Relaxed point defects in NbAsRu (F-43m)

Each is one defect in a periodic cell, named by the atoms that it adds and removes. Nearby atoms may have rearranged, and its site needn't be the most stable one. Unless it was free, the lattice is the bulk crystal's, which may come from another functional.

One interstitial Nb atom (As36Nb37Ru36, charge +4, atomic moments summing to 0.9 μB), relaxed in r2SCAN:
109
Lattice="0 -5.9351 11.8702 11.8702 0 5.9351 -5.9351 11.8702 0" pbc="T T T"
As -2.97 5.933 0.033
Ru 1.477 1.489 1.482
Ru -1.48 4.451 1.486
As -0.006 0.002 2.937
Nb 2.979 0.004 2.956
Nb 0.004 2.964 2.95
As 2.965 2.964 2.962
Nb -2.962 5.945 2.966
As -0.009 5.939 2.973
Nb 2.96 5.93 2.969
As -2.959 8.896 2.968
Nb 0.003 8.903 2.975
As -0.002 11.867 2.97
Ru 1.501 -1.497 4.435
Ru 4.448 1.49 4.449
Ru 1.493 4.465 4.439
Ru 4.446 7.42 4.449
Ru 1.481 10.388 4.45
Ru -1.49 1.486 4.475
Ru -1.481 7.42 4.462
Nb 0.093 -0.088 5.842
As 3.002 0.004 5.934
Nb 5.946 -0.003 5.933
As 8.903 -0.004 5.929
As 0.053 3.033 5.864
Nb 2.984 2.962 5.937
As 5.934 2.955 5.941
Nb 8.908 2.952 5.939
As 2.965 5.938 5.943
Nb 5.924 5.937 5.943
As -2.97 5.967 5.942
Nb 0 5.953 5.943
Nb -2.952 8.9 5.942
As 0.001 8.911 5.937
Nb 2.966 8.902 5.934
As 5.926 8.897 5.935
Ru 4.45 -1.474 7.419
Nb -1.46 1.502 7.441
Ru 1.464 1.475 7.409
Ru 7.427 1.481 7.42
Ru -1.497 4.433 7.414
Ru 4.446 4.444 7.414
Ru -4.455 7.423 7.426
Ru 1.475 7.42 7.413
Ru 7.42 7.424 7.416
Ru 4.447 10.389 7.418
Nb -0.004 -2.986 8.903
As 2.968 -2.962 8.897
Nb 2.988 0.001 8.9
As 5.936 0 8.897
Nb 8.901 -0.011 8.894
As 2.981 2.965 8.903
Nb 5.932 2.96 8.894
As 8.904 2.963 8.875
Nb 2.977 5.947 8.905
As 5.924 5.943 8.894
Nb -2.965 5.952 8.906
As -0.007 5.954 8.902
Nb -0.005 8.899 8.898
As 2.964 8.898 8.894
Nb 5.933 8.898 8.892
As 0.056 -0.073 8.966
As -3.045 3.028 8.961
Nb 0.099 3.06 9.002
Ru 1.493 -1.493 10.399
Ru 7.398 -1.504 10.368
Ru -1.497 1.474 10.366
Ru 4.45 1.48 10.382
Ru -4.467 4.466 10.401
Ru 1.519 4.494 10.425
Ru 7.399 4.472 10.37
Ru -1.495 7.42 10.38
Ru 4.451 7.43 10.387
As 8.834 -0.066 11.805
Nb 8.808 3.056 11.78
As -0.008 -2.973 11.866
Nb 2.963 -2.968 11.868
As 5.922 -2.972 11.868
Nb 8.895 -2.978 11.869
Nb -0.002 -0.001 11.89
As 2.963 0.007 11.874
Nb 5.924 -0.01 11.866
Nb -2.964 2.966 11.886
As -0.006 2.964 11.89
Nb 2.971 2.966 11.885
As 5.901 2.961 11.873
As -2.965 5.94 11.873
Nb -0.001 5.948 11.882
Nb 5.924 5.939 11.877
As 2.979 5.951 11.892
As 5.93 8.879 11.875
Ru 4.445 -1.479 13.348
Ru 7.41 -4.442 13.359
Ru 10.38 -1.456 13.352
Ru 1.472 1.481 13.354
Ru 7.436 1.483 13.35
Ru -1.489 4.449 13.351
Ru 4.451 4.444 13.363
Nb 5.922 -2.974 14.832
As 8.903 -2.997 14.832
As 5.898 -0.001 14.833
As 2.956 2.962 14.84
Nb 5.915 2.961 14.844
Nb 2.963 5.927 14.842
As 5.928 5.93 14.834
Nb 8.806 -0.089 14.928
Ru 10.388 -4.45 16.316
Ru 7.402 -1.498 16.337
Nb 5.934 5.929 17.801

Ru in place of one Nb atom (As36Nb35Ru37, charge +2, atomic moments summing to 1 μB), relaxed in r2SCAN:
108
Lattice="0 -5.9351 11.8702 11.8702 0 5.9351 -5.9351 11.8702 0" pbc="T T T"
Ru 1.416 1.423 1.431
Ru -1.488 4.442 1.483
As 2.934 2.935 2.938
As -0.005 0.002 3.025
Nb 2.95 -0.007 2.962
Nb -0.008 2.952 2.966
Nb -2.965 5.933 2.969
As -0.002 5.93 2.963
As -2.962 8.897 2.975
Nb 0.004 8.899 2.965
Ru 4.434 1.476 4.437
Ru 1.475 4.438 4.44
Ru -1.476 7.417 4.45
Ru 4.449 7.419 4.445
Ru 1.496 10.388 4.445
Ru 1.485 -1.486 4.455
Ru -1.495 1.492 4.461
As 2.957 0 5.941
Nb 5.928 -0.001 5.929
As 8.865 -0.003 5.934
Nb 8.921 2.944 5.937
As -0.01 2.969 5.947
Nb 2.961 2.958 5.932
As 5.93 2.95 5.929
As -2.97 5.937 5.931
Nb 0.007 5.931 5.939
As 2.963 5.928 5.926
Nb 5.94 5.915 5.928
As 8.899 5.93 5.935
Nb -2.955 8.901 5.935
As 0.006 8.903 5.931
Nb 2.989 8.914 5.928
As 5.933 8.86 5.93
Nb -0.004 -0.003 5.956
Ru 4.458 -1.477 7.414
Ru 1.474 1.486 7.427
Ru 7.43 1.481 7.417
Ru 4.452 4.446 7.408
Ru -1.499 4.462 7.432
Ru -4.446 7.428 7.414
Ru 1.5 7.435 7.413
Ru 7.42 7.429 7.414
Ru 4.518 10.452 7.363
Nb 0.009 -2.983 8.911
As 2.976 -2.959 8.892
Nb 5.951 -2.963 8.899
As -0.009 0.005 8.918
Nb 2.971 0 8.905
As 5.94 -0.002 8.901
Nb 8.923 0.002 8.899
As -3.001 2.997 8.931
Nb -0.006 2.975 8.91
As 2.966 2.968 8.901
Nb 5.936 2.962 8.901
As 8.892 2.971 8.914
Nb -2.979 5.942 8.909
As 0.004 5.943 8.898
Nb 2.977 5.94 8.893
As 5.932 5.934 8.889
As 3 8.934 8.87
Nb 5.947 8.915 8.894
Ru 1.481 -1.492 10.386
Ru 7.434 -1.48 10.378
Ru -1.503 1.503 10.391
Ru 4.453 1.479 10.386
Ru -4.517 4.515 10.437
Ru 1.488 4.462 10.383
Ru 7.413 4.457 10.383
Ru -1.491 7.423 10.382
Ru 4.459 7.437 10.368
Nb 2.954 -2.985 11.868
As 5.943 -2.971 11.868
Nb 8.916 -2.968 11.872
As 11.868 -2.966 11.871
As -0.001 -2.929 11.872
Nb -0.004 0.01 11.868
As 2.966 -0.006 11.869
Nb 5.941 -0.012 11.874
As 8.904 -0.003 11.885
Nb -2.983 2.984 11.872
As -0.003 2.977 11.868
Nb 2.968 2.961 11.863
As 5.935 2.965 11.866
Nb 8.893 2.973 11.884
Ru -5.933 5.932 11.867
As -2.932 5.939 11.868
Nb 0.017 5.939 11.871
As 2.98 5.94 11.859
Nb 5.935 5.937 11.855
Ru 1.476 1.482 13.347
Ru 4.448 4.446 13.348
Ru 7.436 -4.454 13.359
Ru 4.441 -1.503 13.351
Ru 10.388 -1.492 13.373
Ru 7.411 1.488 13.368
Ru -1.496 4.458 13.351
Nb 5.938 -2.984 14.835
Nb 2.964 -0.015 14.83
As 5.933 -0.017 14.839
Nb 8.901 -0.005 14.849
As 2.962 2.956 14.823
Nb 5.931 2.974 14.843
As 0.001 5.933 14.834
Nb 2.99 5.926 14.842
As 5.937 5.935 14.779
As 8.933 -3.003 14.867
Ru 7.427 -1.507 16.322
Ru 10.453 -4.517 16.375

One Ru vacancy (As36Nb36Ru35, charge +2), relaxed in r2SCAN:
107
Lattice="0 -5.9351 11.8702 11.8702 0 5.9351 -5.9351 11.8702 0" pbc="T T T"
Nb 0.143 0.13 0.139
Ru -1.45 4.412 1.508
Nb 2.831 0.134 2.831
Nb 0.135 2.834 2.836
As 0.005 0.01 2.959
As 2.955 2.96 2.959
Nb -2.955 5.918 2.966
As -0.002 5.927 2.967
As -2.972 8.909 2.96
Nb -0.01 8.917 2.97
Ru 1.507 -1.444 4.41
Ru -1.447 1.507 4.416
Ru 4.407 1.461 4.411
Ru 1.455 4.417 4.415
Ru -1.485 7.422 4.445
Ru 4.444 7.411 4.443
Ru 1.482 10.394 4.449
As 0.019 -2.954 5.916
Nb 0.017 0.012 5.936
As 2.96 0.003 5.93
Nb 5.921 -0.004 5.923
As 8.91 0.002 5.935
As 5.913 2.946 5.919
Nb 8.908 2.949 5.947
Nb -2.954 2.963 5.932
As -0.005 2.968 5.932
Nb 2.948 2.951 5.934
As -2.97 5.937 5.932
Nb -0.002 5.927 5.931
As 2.946 5.921 5.92
Nb 5.932 5.919 5.927
As 8.91 5.908 5.948
Nb -2.965 8.914 5.921
As -0.002 8.903 5.935
Nb 2.978 8.908 5.933
As 5.934 8.901 5.932
Ru 4.444 -1.481 7.418
Ru 1.476 1.486 7.427
Ru 7.413 1.482 7.41
Ru 4.437 4.443 7.406
Ru -1.492 4.459 7.427
Ru -4.45 7.426 7.415
Ru 1.481 7.424 7.415
Ru 7.422 7.413 7.414
Ru 4.488 10.424 7.39
Nb 0.021 -2.978 8.906
As 2.965 -2.968 8.909
Nb 5.93 -2.966 8.913
As 0.011 -0.01 8.927
Nb 2.966 -0.011 8.917
As 5.93 0 8.901
Nb 8.91 0.011 8.885
As -2.982 2.975 8.919
Nb -0.008 2.973 8.919
As 2.957 2.969 8.912
Nb 5.929 2.964 8.903
As 8.906 2.957 8.898
Nb -2.98 5.949 8.908
Nb 2.967 5.936 8.9
As 5.932 5.924 8.892
As -0.017 5.955 8.913
As 2.978 8.917 8.882
Nb 5.955 8.904 8.881
Ru 1.507 -1.516 10.426
Ru 7.427 -1.475 10.379
Ru -1.487 1.483 10.407
Ru 4.446 1.48 10.392
Ru 7.424 4.446 10.382
Ru -4.473 4.487 10.424
Ru 1.471 4.468 10.397
Ru -1.521 7.448 10.424
Ru 4.462 7.433 10.37
As 0.012 -2.98 11.882
As 5.932 -2.965 11.87
Nb 8.92 -2.959 11.864
Nb 0.014 -0.004 11.892
As 2.964 -0.007 11.879
Nb 5.935 -0.009 11.873
As 8.917 0.012 11.861
Nb -2.978 2.966 11.887
As -0.016 2.986 11.89
Nb 2.97 2.974 11.874
As 5.938 2.964 11.873
As -2.975 5.945 11.875
As 2.977 5.944 11.868
Nb 5.94 5.933 11.862
Nb 0.001 5.954 11.888
Nb 2.838 -3.098 12.005
Ru 4.417 -1.519 13.332
Ru 7.428 -4.444 13.356
Ru 10.406 -1.48 13.353
Ru 1.476 1.488 13.357
Ru 7.423 1.48 13.359
Ru -1.522 4.494 13.376
Ru 4.457 4.457 13.359
As 5.928 -5.928 14.834
Nb 5.937 -2.984 14.825
As 8.927 -2.982 14.847
Nb 2.956 -0.003 14.826
As 5.926 -0.02 14.825
Nb 8.912 -0.009 14.846
As 2.965 2.971 14.837
Nb 5.94 2.97 14.848
As 5.943 5.939 14.846
Nb 2.988 5.936 14.851
Ru 7.419 -1.503 16.319
Ru 10.43 -4.471 16.359

Ru in place of one Nb atom (As36Nb35Ru37, charge +1, atomic moments summing to 1.9 μB), relaxed in r2SCAN:
108
Lattice="0 -5.9351 11.8702 11.8702 0 5.9351 -5.9351 11.8702 0" pbc="T T T"
Ru 1.426 1.432 1.428
Ru -1.494 4.449 1.488
As 2.937 2.938 2.938
As -0.006 0.002 3.011
Nb 2.952 -0.011 2.953
Nb -0.012 2.951 2.957
Nb -2.968 5.932 2.975
As -0.004 5.93 2.965
As -2.965 8.896 2.973
Nb 0.002 8.893 2.966
Ru 1.483 -1.486 4.448
Ru 4.434 1.479 4.436
Ru 1.474 4.438 4.44
Ru 4.444 7.414 4.441
Ru 1.485 10.383 4.443
Ru -1.496 1.491 4.456
Ru -1.482 7.416 4.454
As -0.002 -2.966 5.937
As 2.956 0.001 5.935
Nb 5.926 0.001 5.929
As 8.858 -0.002 5.934
Nb 8.915 2.95 5.944
As -0.012 2.969 5.941
Nb 2.96 2.958 5.927
As 5.926 2.954 5.928
As -2.972 5.936 5.938
Nb 0.003 5.929 5.94
As 2.961 5.926 5.925
Nb 5.937 5.916 5.93
As 8.897 5.931 5.934
Nb -2.96 8.902 5.936
As 0.002 8.903 5.932
Nb 2.985 8.911 5.923
As 5.931 8.857 5.931
Ru 5.934 11.868 5.933
Nb -0.005 -0.003 5.95
Ru 4.453 -1.477 7.412
Ru 1.473 1.486 7.423
Ru 7.418 1.488 7.421
Ru 4.447 4.447 7.41
Ru -1.498 4.459 7.432
Ru -4.448 7.428 7.422
Ru 1.495 7.43 7.411
Ru 7.42 7.421 7.419
Ru 4.504 10.442 7.363
Nb 0.01 -2.981 8.919
As 2.976 -2.958 8.896
Nb 5.952 -2.96 8.895
As -0.008 0.005 8.914
Nb 2.971 0.002 8.901
As 5.936 -0.001 8.902
Nb 8.917 0.008 8.892
As -2.999 2.993 8.931
Nb -0.006 2.974 8.91
As 2.963 2.968 8.9
Nb 5.931 2.967 8.905
As 8.889 2.973 8.912
Nb -2.977 5.945 8.919
As 0.004 5.941 8.899
Nb 2.975 5.94 8.894
As 5.93 5.933 8.893
As 2.995 8.929 8.874
Nb 5.945 8.915 8.887
Ru 1.486 -1.484 10.382
Ru 7.434 -1.48 10.378
Ru -1.5 1.5 10.391
Ru 4.452 1.482 10.388
Ru -4.507 4.507 10.44
Ru 1.487 4.46 10.384
Ru 7.41 4.457 10.389
Ru -1.48 7.429 10.379
Ru 4.455 7.434 10.371
Nb 2.959 -2.983 11.861
As 5.945 -2.969 11.867
Nb 8.915 -2.967 11.872
As -0.003 -2.925 11.87
Nb -0.004 0.007 11.868
As 2.966 -0.005 11.869
Nb 5.942 -0.008 11.874
As 8.901 -0.001 11.882
Nb -2.981 2.981 11.88
As -0.002 2.974 11.868
Nb 2.968 2.963 11.867
As 5.932 2.965 11.873
Nb 8.893 2.973 11.886
As -2.926 5.939 11.867
Nb 0.017 5.938 11.872
As 2.977 5.94 11.864
Nb 5.933 5.939 11.862
Ru 4.444 -1.499 13.349
Ru 1.477 1.48 13.347
Ru 7.435 -4.451 13.359
Ru 10.387 -1.489 13.37
Ru 7.413 1.49 13.368
Ru 4.447 4.449 13.355
Ru -1.488 4.451 13.356
Nb 5.937 -2.982 14.835
Nb 2.962 -0.019 14.829
As 5.931 -0.014 14.837
As 2.96 2.955 14.827
As 0 5.933 14.833
As 5.934 5.935 14.795
As 8.928 -2.996 14.864
Nb 8.901 -0.004 14.851
Nb 5.927 2.975 14.853
Nb 2.986 5.924 14.851
Ru 7.423 -1.5 16.322
Ru 10.439 -4.503 16.375

One Ru vacancy (As36Nb36Ru35, charge +3, atomic moments summing to 0.9 μB), relaxed in r2SCAN:
107
Lattice="0 -5.9351 11.8702 11.8702 0 5.9351 -5.9351 11.8702 0" pbc="T T T"
Nb 0.141 0.134 0.141
Ru -1.45 4.411 1.509
Nb 2.83 0.139 2.832
Nb 0.136 2.836 2.835
As 0.002 0.012 2.963
As 5.925 0.009 2.966
As 2.954 2.964 2.963
Nb -2.957 5.923 2.968
As -0.005 5.93 2.97
As -2.973 8.914 2.964
Nb -0.01 8.922 2.971
Ru 1.506 -1.443 4.41
Ru -1.446 1.509 4.414
Ru 4.407 1.464 4.41
Ru 1.453 4.417 4.415
Ru -1.485 7.424 4.444
Ru 4.445 7.414 4.443
Ru 1.482 10.396 4.45
As 0.015 -2.95 5.917
Nb 0.014 0.016 5.937
As 2.957 0.007 5.931
Nb 5.919 0.002 5.925
As 8.909 0.006 5.937
Nb -2.957 2.967 5.935
As -0.009 2.973 5.934
Nb 2.946 2.956 5.936
As 5.91 2.95 5.92
Nb 8.906 2.953 5.95
As -2.972 5.94 5.933
Nb -0.004 5.932 5.933
As 2.944 5.924 5.922
Nb 5.93 5.923 5.929
Nb -2.967 8.919 5.923
As -0.005 8.908 5.937
Nb 2.977 8.912 5.936
As 5.932 8.905 5.933
As 8.908 5.91 5.95
Ru 4.442 -1.479 7.418
Ru 1.475 1.488 7.427
Ru 7.412 1.485 7.412
Ru 4.436 4.443 7.407
Ru -1.493 4.459 7.427
Ru -4.452 7.428 7.415
Ru 1.479 7.426 7.416
Ru 7.42 7.415 7.416
Ru 4.488 10.424 7.391
Nb 0.019 -2.975 8.905
As 2.964 -2.964 8.913
Nb 5.927 -2.962 8.915
As 0.009 -0.007 8.93
Nb 2.963 -0.007 8.92
As 5.927 0.003 8.905
Nb 8.908 0.015 8.888
As -2.983 2.978 8.922
Nb -0.01 2.976 8.919
As 2.955 2.974 8.917
Nb 5.927 2.967 8.904
As 8.905 2.962 8.903
Nb 2.964 5.94 8.902
As 5.928 5.927 8.896
Nb -2.982 5.952 8.91
As -0.02 5.958 8.917
As 2.976 8.92 8.886
Nb 5.953 8.906 8.883
Ru 1.507 -1.517 10.427
Ru 7.426 -1.475 10.38
Ru -1.487 1.484 10.407
Ru 4.445 1.482 10.393
Ru 7.424 4.446 10.382
Ru -4.473 4.487 10.425
Ru 1.469 4.468 10.398
Ru -1.522 7.449 10.424
Ru 4.462 7.434 10.369
As 0.008 -2.976 11.882
As 5.929 -2.962 11.871
Nb 8.918 -2.956 11.867
Nb 0.011 -0.001 11.892
As 2.96 -0.004 11.881
Nb 5.932 -0.007 11.876
As 8.916 0.016 11.862
Nb -2.98 2.968 11.889
As -0.019 2.99 11.891
Nb 2.967 2.977 11.877
As 5.934 2.968 11.875
As -2.977 5.947 11.877
As 2.975 5.947 11.87
Nb 5.938 5.937 11.865
Nb -0.001 5.957 11.889
Nb 2.835 -3.095 12.009
Ru 4.416 -1.519 13.332
Ru 7.427 -4.442 13.357
Ru 10.406 -1.48 13.353
Ru 1.475 1.49 13.359
Ru 7.422 1.481 13.359
Ru -1.522 4.494 13.376
Ru 4.457 4.457 13.359
Nb 5.938 -2.98 14.826
Nb 2.955 0.001 14.829
As 5.924 -0.018 14.828
Nb 8.91 -0.005 14.847
As 2.964 2.975 14.84
Nb 5.941 2.973 14.849
As 5.941 5.941 14.849
As 8.926 -2.978 14.85
Nb 2.987 5.941 14.854
Ru 7.419 -1.502 16.32
Ru 10.432 -4.469 16.36

One Nb vacancy (As36Nb35Ru36, charge -5), relaxed in r2SCAN:
107
Lattice="0 -5.9351 11.8702 11.8702 0 5.9351 -5.9351 11.8702 0" pbc="T T T"
As -2.966 5.938 0.001
Ru -1.482 4.464 1.482
Ru 1.578 1.582 1.576
As 0.005 -0.003 2.869
Nb 2.962 0.011 2.958
As 5.929 0 2.97
Nb 0.02 2.958 2.953
As 2.99 2.991 2.988
Nb -2.964 5.933 2.962
As 0 5.929 2.971
Nb 2.978 5.946 2.979
As -2.97 8.9 2.966
Nb 0.002 8.91 2.971
Ru -1.479 1.485 4.45
Ru 1.486 -1.483 4.458
Ru 4.47 1.501 4.468
Ru 1.496 4.469 4.468
Ru -1.484 7.42 4.453
Ru 4.45 7.421 4.455
Ru 1.473 10.391 4.454
Nb 0.007 -0.002 5.905
As 2.98 -0.001 5.924
Nb 5.962 0.002 5.94
As 8.995 0.002 5.936
Nb -2.958 2.959 5.924
As 0.006 2.965 5.92
Nb 2.981 2.974 5.938
As 5.948 2.988 5.941
Nb 8.919 2.963 5.922
As -2.967 5.932 5.941
Nb 0.002 5.936 5.935
As 2.969 5.95 5.944
Nb 5.938 5.964 5.942
Nb -2.974 8.901 5.936
As 0.003 8.901 5.937
As 5.936 8.994 5.94
Nb 2.98 8.916 5.952
Ru 4.45 -1.482 7.421
Ru 1.491 1.485 7.411
Ru 7.412 1.493 7.419
Ru -1.47 4.439 7.404
Ru 4.451 4.461 7.428
Ru -4.454 7.418 7.41
Ru 1.468 7.406 7.433
Ru 7.42 7.412 7.423
Ru 4.359 10.293 7.516
Nb -0.013 -2.979 8.91
As 2.962 -2.973 8.902
As 0.004 -0.014 8.883
Nb 2.967 -0.007 8.903
As 5.938 0.003 8.901
Nb 8.915 -0.011 8.888
As -2.949 2.945 8.879
Nb 0.002 2.957 8.896
As 2.966 2.966 8.903
Nb 5.944 2.968 8.903
As 8.909 2.969 8.898
Nb -2.981 5.92 8.913
As -0.018 5.926 8.906
Nb 2.962 5.931 8.915
As 5.935 5.945 8.917
Nb -0.011 8.892 8.91
As 2.943 8.882 8.925
Nb 5.923 8.912 8.896
Ru -4.357 4.355 10.293
Ru 1.485 -1.472 10.379
Ru 7.399 -1.489 10.394
Ru -1.469 1.466 10.371
Ru 4.448 1.488 10.384
Ru 1.474 4.445 10.388
Ru 7.419 4.451 10.387
Ru -1.486 7.417 10.387
Ru 4.436 7.403 10.405
As 8.899 0.001 11.848
As 0 -3.06 11.867
Nb 2.954 -2.979 11.883
As 5.913 -2.965 11.869
Nb 8.892 -2.971 11.87
Nb 0.006 -0.025 11.87
As 2.965 -0.006 11.868
Nb 5.932 0.003 11.868
Nb -2.976 2.974 11.858
As -0.012 2.951 11.872
Nb 2.969 2.969 11.879
As 5.932 2.969 11.875
As -3.068 5.929 11.873
Nb -0.03 5.929 11.873
As 2.945 5.928 11.884
Nb 5.935 5.93 11.897
As 5.934 8.898 11.866
Ru 7.395 -4.442 13.345
Ru 10.378 -1.471 13.33
Ru 7.425 1.478 13.334
Ru 4.443 4.451 13.346
Ru 4.461 -1.462 13.359
Ru 1.485 1.485 13.356
Ru -1.478 4.45 13.356
Nb 5.937 -2.957 14.842
As 8.878 -2.946 14.814
As 5.934 0.021 14.835
Nb 8.907 0 14.825
As 2.965 2.971 14.844
Nb 5.948 2.98 14.85
Nb 2.977 5.946 14.853
As 5.931 5.932 14.932
Ru 10.293 -4.353 16.227
Ru 7.411 -1.457 16.313

One Nb vacancy (As36Nb35Ru36, charge -4, atomic moments summing to 0.9 μB), loosely relaxed in r2SCAN:
107
Lattice="0 -5.9351 11.8702 11.8702 0 5.9351 -5.9351 11.8702 0" pbc="T T T"
Ru 1.572 1.553 1.545
Ru -1.479 4.463 1.48
As 0.004 -0.002 2.885
Nb 0.02 2.948 2.947
Nb 2.959 0.004 2.961
As 5.928 0.002 2.972
As 2.977 2.98 2.976
Nb -2.961 5.928 2.965
As -0.002 5.926 2.973
Nb 2.971 5.941 2.976
As -2.971 8.899 2.979
Nb 0.001 8.904 2.978
Ru 4.449 7.419 4.448
Ru 1.485 -1.479 4.467
Ru -1.48 1.488 4.456
Ru 4.462 1.505 4.463
Ru 1.492 4.462 4.464
Ru -1.484 7.415 4.461
Ru 1.467 10.389 4.456
Nb 0.002 0.002 5.917
As 2.975 0.006 5.931
Nb 5.955 0.005 5.938
As 8.988 0.001 5.936
Nb -2.962 2.964 5.932
As -0.003 2.972 5.928
Nb 2.976 2.973 5.94
As 5.946 2.985 5.941
Nb 8.924 2.954 5.918
As -2.971 5.933 5.944
Nb 0 5.929 5.942
As 2.966 5.947 5.943
As 8.9 5.935 5.936
Nb 5.939 5.95 5.941
Nb -2.972 8.908 5.939
As 0 8.9 5.942
Nb 2.976 8.917 5.95
As 5.928 8.941 5.948
Ru 4.453 -1.476 7.423
Ru 1.483 1.493 7.416
Ru 7.412 1.491 7.417
Ru -1.491 4.444 7.426
Ru 4.448 4.461 7.427
Ru -4.45 7.422 7.414
Ru 1.468 7.407 7.436
Ru 7.424 7.411 7.425
Ru 4.376 10.297 7.499
Nb -0.012 -2.971 8.912
As 2.961 -2.96 8.904
Nb 5.929 -2.97 8.908
As -0.007 -0.001 8.89
Nb 2.964 0 8.904
As 5.94 0.007 8.905
Nb 8.921 -0.012 8.884
As -2.99 2.987 8.922
Nb -0.008 2.963 8.903
As 2.964 2.969 8.906
Nb 5.945 2.967 8.9
As 8.91 2.967 8.898
Nb -2.99 5.943 8.924
As -0.016 5.928 8.91
Nb 2.963 5.931 8.916
As 5.933 5.944 8.917
As 2.951 8.889 8.919
Nb 5.928 8.915 8.902
Ru 1.481 -1.462 10.38
Ru 7.404 -1.485 10.394
Ru -1.493 1.487 10.376
Ru 4.45 1.491 10.388
Ru -4.439 4.446 10.383
Ru 1.472 4.446 10.39
Ru 7.418 4.452 10.39
Ru -1.485 7.424 10.381
Ru 4.434 7.407 10.406
As 0 -3.046 11.865
Nb 2.952 -2.975 11.877
As 5.916 -2.96 11.87
Nb 8.893 -2.966 11.873
As 11.865 -2.967 11.873
Nb -0.003 -0.015 11.867
As 2.965 -0.002 11.869
Nb 5.936 0.007 11.873
As 8.892 0.011 11.857
Nb -2.986 2.982 11.882
As -0.013 2.955 11.874
Nb 2.964 2.966 11.877
As 5.932 2.972 11.876
As -3.006 5.938 11.88
Nb -0.018 5.932 11.876
As 2.947 5.93 11.885
Nb 5.934 5.933 11.887
Ru 7.396 -4.439 13.346
Ru 10.369 -1.465 13.337
Ru 4.443 4.444 13.348
Ru 4.457 -1.462 13.359
Ru 1.479 1.482 13.355
Ru 7.42 1.498 13.356
Ru -1.48 4.443 13.359
Nb 5.935 -2.958 14.841
As 8.885 -2.951 14.822
As 5.932 0.019 14.838
Nb 8.899 0.009 14.833
As 2.957 2.97 14.845
Nb 5.929 2.992 14.863
Nb 2.972 5.942 14.855
As 5.923 5.94 14.882
Ru 10.311 -4.372 16.23
Ru 7.41 -1.461 16.311
